Relaxed structures: amorphous Ta50Bi30Al12Nb8 oxide

A learned potential made each cell by melting and quenching, and DFT then relaxed it at 0 K.

A cell of the glass, with its volume free (Al4Bi9Nb3O67Ta16), relaxed in r2SCAN+rVV10:
99
Lattice="11.3971 0 0 0 11.3971 0 0 0 11.3971" pbc="T T T"
O 5.415 1.65 0.406
O 1.197 2.339 0.526
O 3.429 8.442 0.468
O 6.74 3.829 0.735
Al 7.622 5.403 0.716
O 11.206 7.727 0.675
Ta 1.706 4.251 0.897
O 9.514 2.502 1.098
O 9.295 5.461 1.086
O 2.52 6.07 1.058
O 7.157 9.156 1.091
Nb 1.632 8.473 1.209
Bi 2.476 0.672 1.263
O 3.453 3.388 1.324
O 1.24 10.223 1.345
O 9.537 10.544 1.464
Ta 5.232 2.926 1.829
Bi 5.447 8.123 1.937
O 6.916 6.249 2.186
O 0.932 4.576 2.498
Bi 10.269 6.413 2.579
Ta 8.222 9.732 2.567
O 7.117 0.219 2.737
O 3.968 10.147 2.822
O 1.305 1.365 3.023
O 4.849 1.502 2.995
O 4.952 4.672 3.03
O 1.839 8.008 2.995
O 9.02 8.117 2.985
O 6.882 3.141 3.299
Bi 2.939 5.736 3.496
O 6.414 9.418 3.562
Ta 6.832 5.007 3.667
Ta 5.346 11.062 3.83
O 8.783 5.144 3.992
O 4.236 7.504 3.981
Bi 8.17 1.386 4.192
O 1.717 10.319 4.413
O 8.862 10.55 4.48
O 2.716 3.802 4.624
Ta 3.166 9.023 4.563
Nb 1.477 0.743 4.709
O 3.442 0.826 4.875
O 10.974 0.579 5.23
O 6.344 0.711 5.24
O 4.561 9.986 5.325
O 10.959 3.913 5.381
O 6.469 5.407 5.432
Al 9.706 5.135 5.496
Bi 4.399 2.561 5.572
O 1.478 5.956 5.636
O 10.402 6.709 5.645
Ta 1.373 4.031 5.978
O 11.141 9.228 5.971
O 2.267 8.294 6.058
Ta 9.918 10.691 6.119
O 1.452 2.103 6.177
Ta 0.495 7.546 6.427
O 6.814 2.893 6.471
O 8.573 0.778 6.67
Al 7.084 4.556 6.873
O 8.853 4.593 6.934
O 4.796 1.204 7.324
O 3.072 3.92 7.293
Ta 6.753 1.159 7.368
O 8.868 9.459 7.359
Bi 10.205 2.796 7.676
O 0.603 4.225 7.869
O 10.792 11.375 7.867
O 2.141 11.192 7.983
O 6.182 5.148 8.207
O 6.637 10.779 8.228
O 0.147 7.428 8.282
Ta 2.239 3.506 8.913
O 6.582 8.163 8.94
Nb 7.907 9.53 8.894
O 6.956 1.994 9.02
O 4.073 6.889 8.998
Bi 3.939 0.153 9.076
O 0.766 2.115 9.147
Ta 0.735 0.156 9.202
O 3.412 2.2 9.452
Ta 6.014 6.475 9.479
O 9.518 3.014 9.715
O 9.207 8.132 9.853
Ta 11.016 7.949 10.096
O 2.647 4.84 10.229
O 11.203 9.827 10.16
O 8.497 10.762 10.215
O 1.615 7.733 10.418
O 7.475 5.98 10.499
O 2.175 11.368 10.54
Ta 3.256 6.747 10.666
O 10.838 0.757 10.778
Bi 7.459 1.884 11.101
O 0.188 4.462 11.128
Ta 10.711 2.693 11.181
Al 9.939 10.734 11.21
O 5.083 6.463 11.274

A cell of the glass, with its volume free (Al4Bi10Nb2O66Ta16), relaxed in r2SCAN+rVV10:
98
Lattice="11.4288 0 0 0 11.4288 0 0 0 11.4288" pbc="T T T"
O 9.563 2.09 0.086
Ta 1.001 10.648 0.069
Ta 7.9 7.107 0.227
O 8.471 8.909 0.175
O 3.649 1.693 0.318
O 11.247 9.233 0.254
Ta 5.338 0.763 0.412
O 7.27 1.034 0.433
O 6.014 7.648 0.38
O 0.457 3.674 0.701
O 0.801 1.063 1.074
O 3.005 4.243 1.406
O 9.758 11.041 1.413
O 5.542 3.41 1.509
O 7.239 5.634 1.475
O 9.3 7.171 1.663
Ta 9.867 9.032 1.733
Bi 4.034 7.896 1.814
O 2.016 10.489 1.757
O 2.019 7.332 1.985
O 5.456 0.093 2.263
Ta 1.334 4.166 2.308
O 0.005 5.558 2.545
Bi 8.07 0.09 2.798
Ta 1.623 0.619 2.821
Ta 6.147 4.705 2.769
O 4.68 6.105 2.921
O 11.282 8.59 2.914
O 3.335 1.164 3.121
O 1.086 2.565 3.215
O 8.689 9.529 3.163
O 7.566 3.425 3.321
Bi 9.471 5.719 3.533
Ta 0.996 7.153 3.541
O 2.13 5.387 3.856
Ta 4.746 0.204 4.144
O 4.944 4.046 4.231
O 7.011 5.774 4.31
O 9.143 1.116 4.404
O 1.178 11.145 4.416
O 9.944 3.928 4.635
Al 3.759 5.377 4.581
O 3.787 10.188 4.621
O 2.041 8.136 4.718
O 10.831 6.801 4.818
O 6.512 10.994 4.763
Ta 8.51 2.769 4.915
O 7.66 8.206 5.345
O 4.358 1.492 5.479
O 6.701 2.577 5.698
O 4.579 6.567 5.738
Al 4.985 3.142 5.758
Ta 6.573 6.766 5.832
Ta 1.973 9.793 5.842
O 3.317 4.203 6.012
Bi 1.904 1.839 6.151
Bi 9.92 8.473 6.205
Nb 6.832 9.976 6.42
O 0.378 9.412 6.652
O 8.805 3.025 6.874
O 5.83 8.315 6.937
O 2.405 11.344 6.88
O 11.356 1.846 7.044
O 8.504 10.188 7.024
O 3.086 8.844 7.112
O 7.402 5.777 7.165
Al 4.257 7.588 7.436
O 5.186 3.592 7.514
O 5.886 11.01 7.582
Bi 6.873 2.339 8.019
O 2.709 2.464 8.002
Ta 3.268 4.268 7.988
O 1.594 5.144 7.96
O 9.503 7.293 8
Ta 10.228 2.691 8.18
O 4.244 6.065 8.421
O 10.232 4.715 8.452
Ta 8.607 5.84 8.773
Bi 3.878 10.446 8.82
O 9.086 1.446 8.928
O 4.597 8.398 9.13
O 7.799 3.96 9.24
O 0.114 2.947 9.698
O 7.098 6.834 9.745
Bi 0.608 5.027 9.854
O 2.905 4.082 10.036
Nb 5.048 6.843 10.221
O 2.264 10.147 10.298
O 11.295 0.401 10.418
O 5.656 2.392 10.53
O 9.184 5.974 10.649
Bi 9.114 0.055 10.715
O 5.298 4.981 10.749
O 5.121 10.789 10.74
Al 11.333 2.126 11.325
O 3.6 7.049 11.345
Bi 7.657 3.284 11.383
Ta 4.13 3.573 11.411

A cell of the glass, with its volume free (Al3Bi10Nb3O67Ta16), relaxed in r2SCAN+rVV10:
99
Lattice="11.2207 0 0 0 11.2207 0 0 0 11.2207" pbc="T T T"
Nb 5.881 3.695 0.23
O 7.691 4.086 0.383
Ta 2.708 9.07 0.432
O 5.924 1.519 0.57
O 6.525 7.376 0.816
Bi 0.191 0.648 1.036
Ta 9.58 4.258 1.036
O 9.378 6.091 1.044
O 1.013 8.51 1.015
O 2.199 10.924 1.072
O 3.22 5.427 1.598
O 9.156 2.422 1.836
O 6.454 9.869 1.806
Bi 7.511 0.5 1.926
O 0.034 4.113 1.946
O 3.91 8.46 1.864
O 5.288 3.554 2.008
Bi 10.361 8.406 2.004
O 10.06 10.538 2.026
Bi 3.795 0.989 2.06
O 2.292 2.525 2.259
Ta 5.817 8.232 2.303
Al 4.332 4.786 2.819
O 8.478 4.439 3.224
O 5.581 5.99 3.208
O 7.619 7.557 3.224
O 5.898 0.86 3.437
Ta 1.321 3.681 3.378
O 2.981 0.03 3.737
O 11.157 2.258 3.704
Ta 9.333 2.641 3.792
O 0.839 5.56 3.866
O 0.8 8.598 3.897
Ta 7.417 5.898 3.984
O 8.336 1.127 4.133
O 3.225 4.247 4.095
O 5.442 8.755 4.178
Bi 2.361 7.11 4.289
Ta 6.553 0.714 5.261
O 8.889 6.327 5.273
O 1.178 3.499 5.428
O 9.344 3.345 5.582
O 3.011 9.172 5.601
O 9.748 9.23 5.564
Ta 2.883 11.122 5.579
O 3.388 1.797 5.713
O 6.563 5.617 5.71
Ta 0.332 9.167 5.694
O 0.945 10.999 5.715
Bi 10.91 5.209 5.933
O 4.965 10.855 5.866
O 4.473 7.057 5.958
O 0.955 7.221 6.03
Ta 5.155 8.846 6.019
O 7.651 10.753 6.121
O 6.75 2.276 6.152
Nb 2.91 3.494 6.313
O 6.945 8.333 6.522
O 2.742 5.47 6.618
O 4.767 3.896 6.768
Al 8.51 9.349 6.86
Ta 7.935 6.418 7.038
Ta 4.827 5.693 7.251
Bi 8.566 2.764 7.521
O 0.588 9.052 7.631
O 8.781 4.879 7.735
O 9.042 7.74 7.712
O 2.866 11.155 7.659
O 4.4 8.762 7.922
O 10.735 2.636 8.015
O 2.41 3.101 8.139
O 0.404 5.262 8.123
Bi 1.826 6.926 8.136
O 6.411 6.169 8.232
O 9.299 10.348 8.19
Bi 0.69 10.991 8.582
O 5.848 10.981 8.559
O 3.854 5.783 8.874
Ta 4.024 10.253 8.989
Ta 0.458 3.634 9.292
O 6.432 2.786 9.474
Al 3.018 2.388 9.691
O 7.427 8.907 9.652
O 4.095 1.027 9.8
O 2.171 9.824 9.771
Ta 6.108 1.041 9.925
Nb 8.844 10.016 9.974
O 1.335 2.088 10.16
O 1.678 4.86 10.322
O 7.848 0.337 10.545
O 10.237 3.848 10.516
O 10.697 10.848 10.488
Bi 7.931 6.94 10.596
O 3.911 3.481 10.707
O 2.923 7.356 10.718
O 4.427 9.816 10.802
Ta 3.354 5.515 10.918
O 5.364 5.418 11.039
O 9.39 8.532 11.182

A cell of the glass, with its volume free (Al4Bi10Nb2O66Ta16), relaxed in r2SCAN+rVV10:
98
Lattice="11.366 0 0 0 11.366 0 0 0 11.366" pbc="T T T"
Ta 8.754 0.665 0.011
Ta 2.377 1.9 0.008
O 10.651 4.768 0.102
O 7.49 8.391 0.435
Bi 6.173 9.909 0.576
O 2.749 8.524 0.698
O 3.956 2.818 0.759
Ta 1.176 5.131 0.91
O 5.047 7.101 0.981
Bi 7.095 6.426 1.199
O 5.72 4.612 1.302
O 8.049 10.913 1.465
O 1.897 1.176 1.612
O 9.635 1.392 1.705
O 6.629 1.94 1.673
O 0.643 6.807 1.681
Bi 9.627 3.628 1.807
O 2.757 4.97 1.909
Al 4.216 4.053 2.027
O 0.407 3.788 2.224
Nb 1.787 8.182 2.299
Al 8.845 0.276 2.874
O 0.961 9.768 3.083
Ta 6.425 2.231 3.445
O 2.995 7.571 3.382
O 7.497 3.843 3.537
O 4.674 3.397 3.587
Bi 1.775 0.554 3.734
O 7.512 6.481 3.824
O 5.587 9.227 3.845
O 9.664 10.411 3.768
O 11.249 1.673 3.907
O 10.044 4.412 3.917
O 5.133 0.723 3.971
O 10.901 7.576 3.969
O 7.909 1.146 4.058
Ta 0.454 3.46 4.386
O 2.297 2.741 4.53
Ta 10.973 9.418 4.587
O 1.284 5.265 4.72
Ta 8.357 5.06 4.81
Bi 5.73 7.342 4.913
Ta 5.023 10.555 5.072
O 3.191 10.603 5.265
Ta 0.323 6.618 5.502
Ta 3.991 3.079 5.56
O 1.28 8.229 5.601
O 0.516 10.798 5.618
O 5.909 2.8 5.678
O 7.326 8.467 5.841
O 8.598 3.375 5.925
O 9.766 6.07 5.872
Bi 9.676 1.526 6.11
O 11.242 3.178 6.115
O 10.031 8.811 6.187
O 7.215 5.31 6.365
O 4.715 8.766 6.416
O 6.114 11.204 6.5
O 3.695 4.509 6.589
O 3.656 1.663 6.774
Al 7.099 3.287 6.883
Bi 1.888 9.777 7.053
Ta 8.433 8.892 7.213
O 0.325 6.298 7.44
O 7.797 1.736 7.586
Al 9.982 6.09 7.64
O 8.735 10.744 7.609
Ta 6.944 0.147 8.199
O 1.771 0.461 8.248
O 10.43 1.458 8.208
O 6.015 6.985 8.212
O 8.772 7.269 8.225
Ta 4.923 8.646 8.329
O 4.14 10.448 8.329
O 6.464 4.006 8.4
O 6.782 9.459 8.386
O 9.198 4.815 8.536
O 0.114 9.813 8.467
Ta 3.664 0.994 8.613
Nb 7.27 5.681 8.639
O 5.555 1.274 8.883
O 3.465 7.509 8.922
Bi 2.708 4.888 9.03
Ta 0.02 0.174 9.132
O 3.423 2.787 9.379
Bi 10.586 3.454 9.695
O 4.408 5.355 10.235
O 7.287 11.335 10.308
O 0.668 1.481 10.449
O 4.983 8.8 10.352
O 3.288 0.5 10.52
O 7.202 5.567 10.475
O 10.104 11.078 10.594
O 8.966 2.471 10.731
Bi 5.611 3.535 10.788
O 2.069 6.273 10.849
O 1.677 3.775 10.899
Ta 3.799 7.307 10.959

A cell of the glass, with its volume free (Al4Bi9Nb3O67Ta16), relaxed in r2SCAN+rVV10:
99
Lattice="11.098 0 0 0 11.098 0 0 0 11.098" pbc="T T T"
Ta 5.9 0.064 0.202
O 6.263 1.918 0.18
O 0.355 6.784 0.178
O 7.994 7.543 0.211
O 4.238 4.978 0.313
O 2.975 7.299 0.339
O 10.151 1.349 0.649
Al 2.987 3.615 0.606
Ta 1.328 8.559 0.639
O 7.52 10.425 0.593
O 10.782 9.388 0.669
O 10.554 4.166 0.879
O 6.965 5.016 1.095
O 1.99 4.793 1.615
Ta 0.283 5.633 1.767
Ta 7.442 6.672 1.77
O 2.358 9.756 1.835
O 5.006 0.067 1.911
O 3.615 2.461 1.875
O 5.585 7.344 1.985
Nb 2.981 0.487 2.192
O 9.407 6.238 2.181
O 1.21 1.016 2.25
O 1.11 7.458 2.391
Ta 10.263 1.004 2.487
Bi 5.663 3.157 2.471
Bi 3.632 6.371 2.477
O 8.569 1.805 2.858
O 9.861 10.391 3.031
O 7.635 8.299 3.169
Bi 5.642 9.103 3.451
O 4.976 4.856 3.656
O 0.161 5.424 3.741
O 7.508 5.823 3.799
O 7.314 10.638 3.807
Al 7.423 1.227 4.034
O 3.312 0.324 4.074
O 3.028 7.878 4.128
O 10.892 1.809 4.215
Ta 9.448 5.897 4.195
Bi 0.976 8.733 4.172
O 5.898 2.016 4.27
O 9.898 7.878 4.272
Nb 8.741 9.467 4.527
O 9.206 4.023 4.592
O 5.42 7.401 4.926
Ta 6.097 5.57 5.187
Ta 9.825 2.527 5.521
O 8.136 1.601 5.607
O 10.147 10.146 5.603
O 6.816 3.924 5.859
Ta 3.412 0.312 6.035
O 1.115 7.478 6.017
O 9.77 6.113 6.082
O 7.606 9.53 6.08
O 2.114 4.858 6.193
Bi 3.54 7.507 6.19
O 3.846 9.621 6.225
O 1.609 0.18 6.3
O 3.935 2.305 6.261
O 4.556 5.285 6.313
O 5.595 0.332 6.419
Nb 6.125 2.287 6.605
Ta 0.439 5.746 6.629
O 7.112 6.485 6.641
O 10.852 3.773 6.705
O 10.379 1.457 7.123
Ta 3.437 3.974 7.268
Bi 10.928 10.566 7.551
Ta 6.95 10.494 7.684
O 7.086 1.563 7.972
O 5.259 3.459 7.968
Al 0.191 2.626 8.118
O 2.002 2.892 8.082
O 8.689 10.585 8.34
O 3.288 0.271 8.355
O 0.413 5.948 8.422
Ta 7.327 6.897 8.419
O 6.576 8.74 8.387
O 3.239 5.271 8.777
O 9.049 7.534 8.782
O 3.752 8.057 8.856
O 7.852 5.105 9.012
O 0.658 1.168 9.263
O 5.646 10.913 9.322
O 10.428 3.414 9.439
Ta 2.517 1.574 9.648
O 5.772 6.438 9.633
Ta 3.777 9.814 9.609
Bi 9.88 5.55 9.868
Ta 3.954 6.452 10.024
O 3.824 2.883 10.143
Bi 6.079 3.817 10.112
O 1.932 9.398 10.115
Bi 8.985 9.313 10.518
O 3.274 0.364 10.973
Al 10.919 2.705 10.98
O 1.581 2.709 11.062
O 4.815 9.384 11.065

A cell of the glass, with its volume free (Al4Bi10Nb2O66Ta16), relaxed in r2SCAN+rVV10:
98
Lattice="11.1878 0 0 0 11.1878 0 0 0 11.1878" pbc="T T T"
Ta 11.008 4.776 0.128
O 4.239 8.468 0.133
O 6.602 8.577 0.195
Ta 2.694 0.454 0.324
Bi 2.16 7.921 0.342
O 4.564 11.034 0.268
Ta 7.738 4.986 0.438
O 8.536 6.792 0.905
Ta 8.435 8.683 0.907
Nb 7.703 1.289 0.988
O 10.155 9.555 1.083
O 1.326 4.64 1.201
O 9.551 1.29 1.305
Ta 5.4 9.752 1.303
O 2.081 10.119 1.259
O 7.267 10.564 1.329
O 9.698 4.437 1.446
O 5.967 1.909 1.476
Bi 4.14 3.348 1.671
O 2.963 1.538 1.881
O 7.238 4.68 2.19
Bi 10.918 11.148 2.194
O 2.276 6.879 2.461
O 4.485 8.739 2.666
Al 1.63 5.273 2.801
O 8.22 8.746 2.777
O 5.224 11.125 2.975
O 7.74 1.549 3.115
O 2.987 4.356 3.34
Al 5.981 1.54 3.401
Bi 8.992 5.298 3.415
O 5.164 3.106 3.533
Al 3.529 7.519 3.48
O 0.199 4.957 3.761
Bi 3.381 10.683 3.986
O 9.671 10.755 4.014
O 4.398 6.542 4.625
O 10.265 8.023 4.572
Ta 8.652 9.148 4.623
O 9.404 3.609 4.678
O 7.393 7.642 4.778
O 2.755 8.481 4.769
O 3.153 1.542 4.923
Bi 8.596 1.398 5.035
Bi 4.296 4.352 5.106
O 6.204 1.348 5.234
O 0.14 2.001 5.378
Ta 0.009 4.107 5.549
O 7.521 10.435 5.503
O 6.479 4.962 5.607
O 4.663 9.993 5.678
O 1.838 3.716 6.087
O 0.522 5.964 6.063
Ta 1.811 1.682 6.179
O 9.045 6.036 6.235
Ta 7.063 6.547 6.261
Ta 3.813 7.96 6.305
Ta 10.661 7.489 6.376
O 1.835 11.022 6.604
Ta 5.889 11.154 6.605
O 9.048 8.727 6.688
O 3.082 6.377 6.93
O 5.568 7.571 6.902
O 0.69 8.707 7.02
O 10.421 4.097 7.308
O 4.464 0.994 7.484
O 7.46 1.08 7.58
O 3.268 8.929 7.857
O 6.444 9.934 7.988
O 1.79 2.079 8.161
O 7.853 3.78 8.156
O 3.84 3.976 8.222
Ta 9.068 5.227 8.186
O 7.534 6.4 8.185
O 10.401 6.809 8.338
Ta 1.662 9.956 8.266
Bi 2.144 5.292 8.436
Bi 8.54 10.105 8.413
O 0.047 11.153 8.544
Nb 4.025 2.259 8.875
Ta 7.696 2.144 9.13
O 9.684 1.985 9.177
Ta 0.308 1.647 9.429
O 5.771 2.367 9.43
O 0.882 8.779 9.647
O 2.596 11.006 9.581
Bi 5.276 7.311 9.799
Al 10.617 7.791 9.784
O 0.445 3.594 10.007
O 3.196 6.437 9.955
O 9.254 5.092 10.123
O 9.089 8.632 10.074
O 7.744 0.572 10.321
O 3.215 2.218 10.55
O 6.164 5.625 10.886
O 0.079 6.613 10.939
O 7.787 3.07 11.039
O 0.763 1.019 11.147
